Relaxed structures from a DFT study of these cases, among others:
- the reaction Ga(CH3)2* + F* → Ga vacancy + GaF(CH3)2(g) at a top Ga atom (originally bonded to 3 F and 2 O) on fluorinated β-Ga2O3(010), with 11.6 F per nm²
- the vacancy left by removing a top Ga atom (originally bonded to 3 F and 2 O) and 3 F on fluorinated β-Ga2O3(010), with 11.6 F per nm²
- gaseous GaF(CH3)2
- a top Ga atom (originally bonded to 3 F and 2 O) carrying 1 CH3 (the surface has 1 F fewer) on fluorinated β-Ga2O3(010), with 11.6 F per nm²
- the reaction Ga* + 3 F* + 2 Al(CH3)3(g) → Ga vacancy + GaF(CH3)2(g) + 2 AlF(CH3)2(g) at a top Ga atom (originally bonded to 3 F and 2 O) on fluorinated β-Ga2O3(010), with 11.6 F per nm²
- the reaction Ga(CH3)* + F* + Al(CH3)3(g) → Ga(CH3)2* + AlF(CH3)2(g) at a top Ga atom (originally bonded to 3 F and 2 O) on fluorinated β-Ga2O3(010), with 11.6 F per nm²
- the reaction Ga* + 3 F* + 2 CH4(g) → Ga vacancy + GaF(CH3)2(g) + 2 HF(g) at a top Ga atom (originally bonded to 3 F and 2 O) on fluorinated β-Ga2O3(010), with 11.6 F per nm²
- a top Ga atom (originally bonded to 3 F and 2 O) carrying 2 CH3 (the surface has 2 F fewer) on fluorinated β-Ga2O3(010), with 11.6 F per nm²

They can include metastable forms and reference structures, such as a clean host or a free molecule. Learned potentials proposed many of the starting structures, and made any amorphous part.

A slab (2 C, 30 F, 48 Ga, 6 H and 56 O atoms), relaxed in r2SCAN+rVV10 with the first 48 atoms held:
142
Lattice="11.595 0 0 -2.9132 11.8541 0 0 0 30" pbc="T T F"
F 0.421 1.846 6.002
F 6.207 1.847 6.006
F 2.45 10.017 6.001
F 8.243 10.016 6
F 1.438 5.93 6.186
F 7.235 5.929 6.186
F 4.337 5.929 6.371
F 10.134 5.93 6.371
Ga 0.072 5.023 7.224
Ga 5.868 5.022 7.224
Ga 2.802 6.839 7.224
Ga 8.6 6.838 7.224
F 1.545 0.019 7.572
F 7.342 0.02 7.572
Ga 1.18 1.976 7.566
Ga 6.975 1.976 7.567
O 1.456 3.825 7.609
F 4.438 3.794 7.647
O 7.253 3.825 7.608
F 10.237 3.793 7.646
O 1.418 8.035 7.608
O 7.216 8.034 7.609
F -1.565 8.067 7.646
F 4.232 8.066 7.645
Ga 1.692 9.885 7.566
Ga 7.489 9.884 7.566
F 1.327 11.842 7.574
F 7.126 11.844 7.573
O 0.003 5.939 8.832
O 2.871 5.923 8.832
O 5.801 5.938 8.832
O 8.669 5.922 8.832
O 2.711 2.022 8.922
O 8.508 2.022 8.923
Ga 2.882 4.02 8.894
Ga 8.68 4.019 8.893
Ga -0.009 7.841 8.893
Ga 5.79 7.84 8.894
O 0.161 9.838 8.921
O 5.959 9.839 8.92
Ga 4.268 1.071 9.055
Ga 10.066 1.071 9.054
O 0.104 1.823 9.086
O 5.9 1.823 9.087
O 2.77 10.037 9.085
O 8.567 10.038 9.085
Ga -1.396 10.79 9.053
Ga 4.402 10.79 9.053
Ga -0.045 4.864 10.34
Ga 5.755 4.852 10.329
Ga 2.9 7.008 10.327
Ga 8.719 7.004 10.327
O 4.151 3.969 10.376
O 9.946 3.985 10.384
O -1.282 7.9 10.377
O 4.518 7.872 10.376
O 1.527 3.856 10.469
O 7.331 3.862 10.465
O 1.338 8.013 10.458
O 7.135 8.005 10.487
Ga 1.511 10.025 10.543
Ga 7.341 9.991 10.542
O 10.054 0.04 10.575
O 4.263 0.082 10.607
Ga 1.345 1.846 10.556
Ga 7.127 1.878 10.573
O -1.409 11.783 10.597
O 4.42 11.82 10.564
Ga 2.958 4.074 11.878
Ga 8.777 4.077 11.912
O 5.844 5.834 11.905
O 0.049 5.895 11.885
O 2.832 5.99 11.876
O 8.644 6.012 11.883
Ga 5.673 7.739 11.887
Ga -0.091 7.806 11.899
O 0.123 1.97 12.04
O 2.755 2.09 11.996
O 8.564 2.087 11.979
O 0.102 9.777 11.958
O 5.858 9.769 11.96
O 2.749 9.879 12.024
Ga 10.116 1.094 12.093
O 5.955 1.945 12.079
O 8.488 9.914 12.113
Ga 4.305 10.821 12.092
Ga 4.335 1.097 12.194
Ga -1.47 10.768 12.164
O 4.186 4.036 13.376
O 10.044 4.09 13.388
Ga 5.839 4.759 13.424
Ga 2.857 6.974 13.433
Ga 8.675 7.017 13.414
O 4.487 7.776 13.4
O -1.346 7.906 13.39
Ga 7.104 10.01 13.434
Ga 1.317 1.904 13.526
O 1.571 3.904 13.521
O 7.468 3.952 13.474
Ga 0.044 4.924 13.45
O 1.304 7.948 13.502
Ga 1.567 9.936 13.503
O 10.117 0.033 13.606
Ga 7.136 1.89 13.634
O 7.12 7.985 13.566
O -1.472 11.848 13.634
O 1.381 11.841 13.645
O 4.356 11.816 13.63
F -0.127 2.114 14.848
F 5.798 2.375 14.77
Ga 3.066 3.784 14.821
F 3.033 9.707 14.848
O 2.623 1.946 14.945
O 8.573 2.099 14.89
Ga 8.902 3.959 14.869
F 2.858 5.846 14.859
F 5.89 5.896 14.869
F 8.604 5.934 14.885
F 0.089 6.057 14.873
Ga 5.64 7.875 14.882
Ga -0.227 8.111 14.892
O 5.957 9.766 14.902
O 0.284 9.892 14.863
Ga -0.064 11.772 14.888
Ga 9.996 1.03 15.187
Ga 4.483 10.809 15.191
F 9.731 4.072 16.401
F 4.88 7.779 16.443
F -1.133 7.881 16.355
F 10.312 0.024 16.551
F 3.283 3.963 16.568
F 4.264 11.743 16.621
F -0.595 11.834 16.615
H 5.11 1.463 16.86
H 0.473 3.206 17.181
Ga 2.667 1.927 17.304
C 4.499 1.552 17.76
C 0.899 2.456 17.847
H 0.242 1.586 17.872
H 4.569 0.621 18.323
H 4.909 2.366 18.357
H 0.942 2.889 18.848

A slab (2 C, 30 F, 48 Ga, 6 H and 56 O atoms), relaxed in r2SCAN+rVV10 with the first 48 atoms held:
142
Lattice="11.595 0 0 -2.9132 11.8541 0 0 0 30" pbc="T T F"
F 0.421 1.846 6.002
F 6.207 1.847 6.006
F 2.45 10.017 6.001
F 8.243 10.016 6
F 1.438 5.93 6.186
F 7.235 5.929 6.186
F 4.337 5.929 6.371
F 10.134 5.93 6.371
Ga 0.072 5.023 7.224
Ga 5.868 5.022 7.224
Ga 2.802 6.839 7.224
Ga 8.6 6.838 7.224
F 1.545 0.019 7.572
F 7.342 0.02 7.572
Ga 1.18 1.976 7.566
Ga 6.975 1.976 7.567
O 1.456 3.825 7.609
F 4.438 3.794 7.647
O 7.253 3.825 7.608
F 10.237 3.793 7.646
O 1.418 8.035 7.608
O 7.216 8.034 7.609
F -1.565 8.067 7.646
F 4.232 8.066 7.645
Ga 1.692 9.885 7.566
Ga 7.489 9.884 7.566
F 1.327 11.842 7.574
F 7.126 11.844 7.573
O 0.003 5.939 8.832
O 2.871 5.923 8.832
O 5.801 5.938 8.832
O 8.669 5.922 8.832
O 2.711 2.022 8.922
O 8.508 2.022 8.923
Ga 2.882 4.02 8.894
Ga 8.68 4.019 8.893
Ga -0.009 7.841 8.893
Ga 5.79 7.84 8.894
O 0.161 9.838 8.921
O 5.959 9.839 8.92
Ga 4.268 1.071 9.055
Ga 10.066 1.071 9.054
O 0.104 1.823 9.086
O 5.9 1.823 9.087
O 2.77 10.037 9.085
O 8.567 10.038 9.085
Ga -1.396 10.79 9.053
Ga 4.402 10.79 9.053
Ga -0.031 4.854 10.319
Ga 5.751 4.858 10.328
Ga 2.911 7.011 10.329
Ga 8.713 7.009 10.325
O 4.153 3.971 10.388
O 9.953 3.975 10.373
O -1.286 7.896 10.378
O 4.523 7.886 10.378
Ga 7.115 1.857 10.548
O 7.328 3.848 10.482
O 1.539 3.855 10.459
O 1.334 8.004 10.463
O 7.138 8.006 10.476
O 10.063 0.049 10.578
O 4.279 0.071 10.593
Ga 1.36 1.866 10.565
Ga 1.533 10.013 10.569
Ga 7.332 9.992 10.564
O -1.392 11.808 10.574
O 4.413 11.803 10.584
Ga 2.968 4.067 11.908
Ga 8.78 4.09 11.876
O 0.026 5.879 11.861
O 5.849 5.869 11.882
O 2.844 5.995 11.879
O 8.606 5.996 11.88
Ga -0.097 7.798 11.898
Ga 5.691 7.79 11.902
O 2.783 2.078 12.008
O 8.613 2.078 11.961
O 0.083 9.766 11.976
O 5.895 9.773 11.99
Ga 10.194 1.063 12.107
O 5.973 1.944 12.112
O 0.174 1.971 12.078
O 2.726 9.83 12.065
O 8.501 9.918 12.09
Ga 4.301 10.744 12.097
Ga -1.471 10.778 12.098
Ga 4.342 1.03 12.22
Ga 7.344 1.823 13.425
O 1.595 3.957 13.432
O 4.22 4.013 13.42
O 9.974 4.079 13.383
Ga 0.015 4.849 13.38
Ga 5.814 4.846 13.401
Ga 2.836 7.021 13.407
Ga 8.642 7.014 13.413
O -1.334 7.792 13.395
O 4.475 7.777 13.399
O 7.356 3.869 13.544
O 1.275 7.954 13.532
O 10.079 0.052 13.634
Ga 1.428 1.893 13.575
O 7.091 7.966 13.55
Ga 1.462 10.046 13.576
Ga 7.259 9.999 13.58
O -1.497 11.836 13.598
O 4.349 11.799 13.608
O 4.313 -0.001 13.654
F -0.18 2.127 14.816
O 8.475 2.084 14.904
Ga 3.04 3.939 14.873
Ga 8.836 3.957 14.874
F 0.094 5.913 14.87
F 2.815 5.904 14.874
F 5.892 5.925 14.881
F 8.561 5.908 14.879
Ga -0.193 7.883 14.888
Ga 5.605 7.898 14.893
O 0.135 9.733 14.939
F 2.948 9.734 14.893
O 5.906 9.763 14.9
F 8.755 9.861 14.89
O 2.515 2.182 15.042
Ga -1.251 10.857 15.131
Ga 9.954 1.055 15.21
Ga 4.436 10.801 15.185
H 4.592 0.468 16.279
F 9.659 4.008 16.409
F -1.035 7.731 16.407
F 4.796 7.773 16.43
F 3.758 4.004 16.494
F 10.234 0.111 16.619
F -1.429 11.842 16.575
F 4.306 11.808 16.577
Ga 2.628 1.831 16.991
C 4.28 0.868 17.246
H 0.689 3.467 17.172
H 5.072 1.516 17.62
H 4.157 0.039 17.944
C 1.172 2.764 17.854
H 0.417 2.047 18.182
H 1.528 3.32 18.721

A slab (2 C, 30 F, 48 Ga, 6 H and 56 O atoms), relaxed in r2SCAN+rVV10 with the first 48 atoms held:
142
Lattice="11.595 0 0 -2.9132 11.8541 0 0 0 30" pbc="T T F"
F 0.421 1.846 6.002
F 6.207 1.847 6.006
F 2.45 10.017 6.001
F 8.243 10.016 6
F 1.438 5.93 6.186
F 7.235 5.929 6.186
F 4.337 5.929 6.371
F 10.134 5.93 6.371
Ga 0.072 5.023 7.224
Ga 5.868 5.022 7.224
Ga 2.802 6.839 7.224
Ga 8.6 6.838 7.224
F 1.545 0.019 7.572
F 7.342 0.02 7.572
Ga 1.18 1.976 7.566
Ga 6.975 1.976 7.567
O 1.456 3.825 7.609
F 4.438 3.794 7.647
O 7.253 3.825 7.608
F 10.237 3.793 7.646
O 1.418 8.035 7.608
O 7.216 8.034 7.609
F -1.565 8.067 7.646
F 4.232 8.066 7.645
Ga 1.692 9.885 7.566
Ga 7.489 9.884 7.566
F 1.327 11.842 7.574
F 7.126 11.844 7.573
O 0.003 5.939 8.832
O 2.871 5.923 8.832
O 5.801 5.938 8.832
O 8.669 5.922 8.832
O 2.711 2.022 8.922
O 8.508 2.022 8.923
Ga 2.882 4.02 8.894
Ga 8.68 4.019 8.893
Ga -0.009 7.841 8.893
Ga 5.79 7.84 8.894
O 0.161 9.838 8.921
O 5.959 9.839 8.92
Ga 4.268 1.071 9.055
Ga 10.066 1.071 9.054
O 0.104 1.823 9.086
O 5.9 1.823 9.087
O 2.77 10.037 9.085
O 8.567 10.038 9.085
Ga -1.396 10.79 9.053
Ga 4.402 10.79 9.053
Ga -0.031 4.854 10.319
Ga 5.751 4.858 10.328
Ga 2.911 7.011 10.328
Ga 8.714 7.009 10.325
O 4.153 3.971 10.388
O 9.953 3.975 10.373
O -1.286 7.896 10.378
O 4.523 7.886 10.378
Ga 7.115 1.857 10.548
O 7.328 3.848 10.482
O 1.539 3.855 10.459
O 1.334 8.004 10.463
O 7.138 8.006 10.476
O 10.063 0.049 10.578
O 4.279 0.071 10.593
Ga 1.36 1.866 10.565
Ga 1.533 10.013 10.569
Ga 7.332 9.992 10.564
O -1.392 11.808 10.574
O 4.414 11.803 10.584
Ga 2.968 4.066 11.908
Ga 8.78 4.09 11.876
O 0.026 5.879 11.861
O 5.849 5.869 11.882
O 2.844 5.995 11.879
O 8.606 5.996 11.88
Ga -0.097 7.798 11.898
Ga 5.691 7.79 11.902
O 2.783 2.078 12.008
O 8.613 2.078 11.961
O 0.083 9.766 11.976
O 5.895 9.773 11.99
Ga 10.195 1.064 12.107
O 5.973 1.944 12.112
O 0.174 1.971 12.078
O 2.726 9.83 12.065
O 8.501 9.918 12.09
Ga 4.301 10.744 12.097
Ga -1.471 10.778 12.098
Ga 4.342 1.03 12.22
Ga 7.344 1.823 13.425
O 1.595 3.957 13.432
O 4.22 4.013 13.421
O 9.974 4.079 13.383
Ga 0.015 4.848 13.38
Ga 5.814 4.846 13.401
Ga 2.836 7.021 13.407
Ga 8.642 7.014 13.413
O -1.334 7.792 13.395
O 4.475 7.778 13.399
O 7.356 3.869 13.544
O 1.274 7.954 13.532
O 10.079 0.052 13.633
Ga 1.428 1.893 13.575
O 7.091 7.966 13.55
Ga 1.462 10.046 13.576
Ga 7.259 9.999 13.58
O -1.497 11.836 13.598
O 4.349 11.799 13.607
O 4.313 -0.001 13.654
F -0.18 2.127 14.816
O 8.475 2.084 14.904
Ga 3.04 3.939 14.873
Ga 8.836 3.957 14.874
F 0.094 5.913 14.87
F 2.814 5.904 14.873
F 5.892 5.925 14.881
F 8.561 5.908 14.879
Ga -0.193 7.883 14.888
Ga 5.604 7.898 14.893
O 0.135 9.733 14.938
F 2.948 9.733 14.893
O 5.905 9.764 14.9
F 8.755 9.861 14.891
O 2.516 2.182 15.042
Ga -1.251 10.857 15.131
Ga 9.954 1.055 15.21
Ga 4.436 10.801 15.185
H 4.588 0.462 16.292
F 9.659 4.009 16.41
F -1.035 7.73 16.407
F 4.795 7.773 16.43
F 3.755 4.006 16.496
F 10.234 0.111 16.619
F -1.428 11.842 16.576
F 4.303 11.808 16.576
Ga 2.624 1.833 16.992
H 0.692 3.478 17.173
C 4.276 0.873 17.255
H 5.068 1.525 17.621
C 1.164 2.764 17.85
H 4.153 0.052 17.962
H 0.403 2.048 18.163
H 1.514 3.308 18.727

A slab (2 C, 30 F, 48 Ga, 6 H and 56 O atoms), relaxed in r2SCAN+rVV10 with the first 48 atoms held:
142
Lattice="11.595 0 0 -2.9132 11.8541 0 0 0 30" pbc="T T F"
F 0.421 1.846 6.002
F 6.207 1.847 6.006
F 2.45 10.017 6.001
F 8.243 10.016 6
F 1.438 5.93 6.186
F 7.235 5.929 6.186
F 4.337 5.929 6.371
F 10.134 5.93 6.371
Ga 0.072 5.023 7.224
Ga 5.868 5.022 7.224
Ga 2.802 6.839 7.224
Ga 8.6 6.838 7.224
F 1.545 0.019 7.572
F 7.342 0.02 7.572
Ga 1.18 1.976 7.566
Ga 6.975 1.976 7.567
O 1.456 3.825 7.609
F 4.438 3.794 7.647
O 7.253 3.825 7.608
F 10.237 3.793 7.646
O 1.418 8.035 7.608
O 7.216 8.034 7.609
F -1.565 8.067 7.646
F 4.232 8.066 7.645
Ga 1.692 9.885 7.566
Ga 7.489 9.884 7.566
F 1.327 11.842 7.574
F 7.126 11.844 7.573
O 0.003 5.939 8.832
O 2.871 5.923 8.832
O 5.801 5.938 8.832
O 8.669 5.922 8.832
O 2.711 2.022 8.922
O 8.508 2.022 8.923
Ga 2.882 4.02 8.894
Ga 8.68 4.019 8.893
Ga -0.009 7.841 8.893
Ga 5.79 7.84 8.894
O 0.161 9.838 8.921
O 5.959 9.839 8.92
Ga 4.268 1.071 9.055
Ga 10.066 1.071 9.054
O 0.104 1.823 9.086
O 5.9 1.823 9.087
O 2.77 10.037 9.085
O 8.567 10.038 9.085
Ga -1.396 10.79 9.053
Ga 4.402 10.79 9.053
Ga -0.031 4.854 10.319
Ga 5.751 4.857 10.328
Ga 2.911 7.011 10.329
Ga 8.713 7.009 10.326
O 4.153 3.971 10.387
O 9.954 3.974 10.373
O -1.286 7.896 10.378
O 4.523 7.886 10.378
Ga 7.115 1.857 10.548
O 7.328 3.848 10.482
O 1.539 3.855 10.458
O 1.334 8.004 10.463
O 7.138 8.006 10.476
O 10.063 0.049 10.578
O 4.279 0.071 10.593
Ga 1.36 1.866 10.565
Ga 1.533 10.013 10.569
Ga 7.333 9.992 10.564
O -1.392 11.808 10.574
O 4.414 11.803 10.584
Ga 2.968 4.066 11.909
Ga 8.781 4.09 11.876
O 0.027 5.879 11.86
O 5.85 5.868 11.882
O 2.845 5.996 11.879
O 8.606 5.996 11.88
Ga -0.097 7.798 11.898
Ga 5.692 7.79 11.901
O 2.783 2.079 12.009
O 8.614 2.078 11.961
O 0.084 9.766 11.976
O 5.895 9.773 11.991
Ga 10.195 1.063 12.108
O 5.973 1.945 12.111
O 0.175 1.97 12.077
O 2.726 9.83 12.066
O 8.502 9.919 12.09
Ga 4.301 10.745 12.098
Ga -1.47 10.779 12.1
Ga 4.343 1.031 12.22
Ga 7.345 1.825 13.426
O 1.596 3.956 13.432
O 4.221 4.013 13.42
O 9.975 4.079 13.382
Ga 0.016 4.849 13.38
Ga 5.815 4.846 13.401
Ga 2.837 7.021 13.407
Ga 8.643 7.013 13.413
O -1.334 7.791 13.395
O 4.476 7.777 13.398
O 7.356 3.868 13.545
O 1.275 7.955 13.533
O 10.079 0.052 13.634
Ga 1.429 1.894 13.576
O 7.092 7.966 13.551
Ga 1.461 10.047 13.575
Ga 7.258 9.998 13.579
O -1.496 11.837 13.599
O 4.348 11.801 13.608
O 4.312 0 13.653
F -0.18 2.127 14.813
O 8.477 2.085 14.905
Ga 3.042 3.941 14.874
Ga 8.84 3.957 14.875
F 0.093 5.912 14.87
F 2.814 5.905 14.874
F 5.893 5.925 14.881
F 8.562 5.906 14.88
Ga -0.191 7.883 14.888
Ga 5.605 7.898 14.893
O 0.135 9.733 14.938
F 2.948 9.737 14.895
O 5.906 9.763 14.899
F 8.756 9.861 14.892
O 2.514 2.185 15.044
Ga -1.252 10.857 15.132
Ga 9.956 1.055 15.211
Ga 4.437 10.802 15.185
H 4.56 0.399 16.27
F 9.671 4.006 16.406
F -1.031 7.732 16.408
F 4.793 7.772 16.428
F 3.769 4.008 16.491
F 10.251 0.11 16.616
F -1.417 11.841 16.579
F 4.326 11.808 16.58
Ga 2.641 1.821 16.989
C 4.302 0.868 17.222
H 0.645 3.387 17.179
H 5.112 1.541 17.503
C 1.195 2.749 17.874
H 4.222 0.093 17.984
H 0.491 2.025 18.288
H 1.575 3.372 18.683

A slab (2 C, 30 F, 48 Ga, 6 H and 56 O atoms), relaxed in r2SCAN+rVV10 with the first 48 atoms held:
142
Lattice="11.595 0 0 -2.9132 11.8541 0 0 0 30" pbc="T T F"
F 0.421 1.846 6.002
F 6.207 1.847 6.006
F 2.45 10.017 6.001
F 8.243 10.016 6
F 1.438 5.93 6.186
F 7.235 5.929 6.186
F 4.337 5.929 6.371
F 10.134 5.93 6.371
Ga 0.072 5.023 7.224
Ga 5.868 5.022 7.224
Ga 2.802 6.839 7.224
Ga 8.6 6.838 7.224
F 1.545 0.019 7.572
F 7.342 0.02 7.572
Ga 1.18 1.976 7.566
Ga 6.975 1.976 7.567
O 1.456 3.825 7.609
F 4.438 3.794 7.647
O 7.253 3.825 7.608
F 10.237 3.793 7.646
O 1.418 8.035 7.608
O 7.216 8.034 7.609
F -1.565 8.067 7.646
F 4.232 8.066 7.645
Ga 1.692 9.885 7.566
Ga 7.489 9.884 7.566
F 1.327 11.842 7.574
F 7.126 11.844 7.573
O 0.003 5.939 8.832
O 2.871 5.923 8.832
O 5.801 5.938 8.832
O 8.669 5.922 8.832
O 2.711 2.022 8.922
O 8.508 2.022 8.923
Ga 2.882 4.02 8.894
Ga 8.68 4.019 8.893
Ga -0.009 7.841 8.893
Ga 5.79 7.84 8.894
O 0.161 9.838 8.921
O 5.959 9.839 8.92
Ga 4.268 1.071 9.055
Ga 10.066 1.071 9.054
O 0.104 1.823 9.086
O 5.9 1.823 9.087
O 2.77 10.037 9.085
O 8.567 10.038 9.085
Ga -1.396 10.79 9.053
Ga 4.402 10.79 9.053
Ga 5.733 4.844 10.326
Ga -0.033 4.855 10.338
Ga 8.709 7.002 10.326
O 4.131 3.977 10.416
O 9.943 3.987 10.387
Ga 2.902 6.98 10.351
O -1.295 7.903 10.374
O 4.507 7.882 10.365
O 1.531 3.854 10.454
O 7.323 3.863 10.483
O 1.337 7.996 10.455
O 7.135 8.017 10.488
Ga 1.512 10.004 10.53
Ga 7.349 9.998 10.541
O 10.044 0.044 10.574
O 4.275 0.059 10.585
Ga 1.352 1.86 10.559
Ga 7.127 1.883 10.565
O -1.399 11.789 10.592
O 4.422 11.828 10.56
Ga 8.786 4.084 11.914
O 0.02 5.897 11.88
O 5.857 5.881 11.871
O 2.869 5.98 11.91
O 8.624 6.012 11.892
Ga -0.096 7.8 11.878
Ga 5.652 7.781 11.873
O 0.099 9.772 11.948
O 0.143 1.95 12.044
O 2.788 2.066 11.985
O 8.569 2.094 11.996
Ga 2.937 4.062 11.987
O 5.862 9.787 11.957
O 2.764 9.866 11.999
Ga 10.14 1.1 12.085
O 5.965 1.917 12.091
O 8.495 9.935 12.112
Ga 4.304 10.828 12.086
Ga 4.342 1.054 12.159
Ga -1.463 10.795 12.171
O 1.559 3.883 13.393
O 4.28 3.982 13.442
O 10.018 4.104 13.409
Ga 0.068 4.88 13.428
Ga 5.846 4.881 13.398
Ga 8.669 7.04 13.405
O 4.502 7.791 13.397
O -1.347 7.915 13.409
Ga 7.11 10.029 13.431
Ga 1.386 1.975 13.54
O 7.409 3.929 13.531
Ga 2.885 6.924 13.496
O 1.319 7.93 13.458
Ga 1.579 9.914 13.468
O 10.115 0.052 13.605
Ga 7.186 1.888 13.584
O 7.138 8.029 13.582
O 1.398 11.8 13.612
O 4.357 11.822 13.626
O 1.434 0.009 13.652
F 5.718 2.135 14.839
Ga -0.119 8.032 14.809
F 3.038 9.696 14.825
O 0.286 9.852 14.832
O 2.738 1.811 14.902
F -0.08 2.131 14.876
O 8.559 2.1 14.902
Ga 8.875 3.976 14.884
F 5.956 5.969 14.87
F 8.624 5.97 14.889
F 0.015 6.059 14.864
Ga 5.63 7.913 14.889
O 5.957 9.806 14.903
Ga -0.053 11.746 14.879
Ga 4.026 3.055 15.041
F 2.852 6.017 14.99
Ga 10.026 1.063 15.17
Ga 4.47 10.823 15.192
F 10.314 0.056 16.545
F 4.371 3.921 16.49
F 9.617 4.099 16.456
F 4.951 7.865 16.49
F -0.74 8.07 16.506
F 4.146 11.712 16.632
F -0.383 11.539 16.682
H 1.988 8.857 17.198
Ga -0.316 9.777 17.719
H 8.798 10.158 17.688
H 2.099 10.479 17.9
C 1.577 9.523 17.958
C -2.084 9.879 18.464
H 9.221 8.922 18.895
H 1.778 9.077 18.933
H -2.12 10.647 19.238

A molecule (2 C, 1 F, 1 Ga and 6 H atoms), relaxed in r2SCAN+rVV10:
10
pbc="F F F"
Ga 0.032 -0.374 -0.251
F 0.156 -1.842 -1.232
C -0.296 1.182 -1.356
H 0.493 1.262 -2.105
H -1.238 1.048 -1.889
H -0.34 2.106 -0.783
C 0.262 -0.769 1.631
H 1.24 -1.229 1.783
H 0.182 0.114 2.262
H -0.49 -1.497 1.938

A molecule (4 C, 2 F, 2 Ga and 12 H atoms), relaxed in r2SCAN+rVV10:
20
pbc="F F F"
Ga 0.717 -1.253 -0.378
F 1.038 0.42 0.572
C 1.578 -1.068 -2.102
H 1.464 -0.046 -2.464
H 2.642 -1.296 -2.037
H 1.131 -1.745 -2.832
C 0.528 -2.616 0.985
H -0.081 -2.237 1.806
H 0.047 -3.508 0.582
H 1.501 -2.907 1.382
Ga -0.715 1.254 0.382
F -1.038 -0.422 -0.564
C -0.52 2.609 -0.988
H -0.033 3.5 -0.59
H 0.086 2.221 -1.806
H -1.491 2.903 -1.386
C -1.585 1.076 2.103
H -2.659 1.245 2.018
H -1.424 0.073 2.498
H -1.185 1.797 2.818
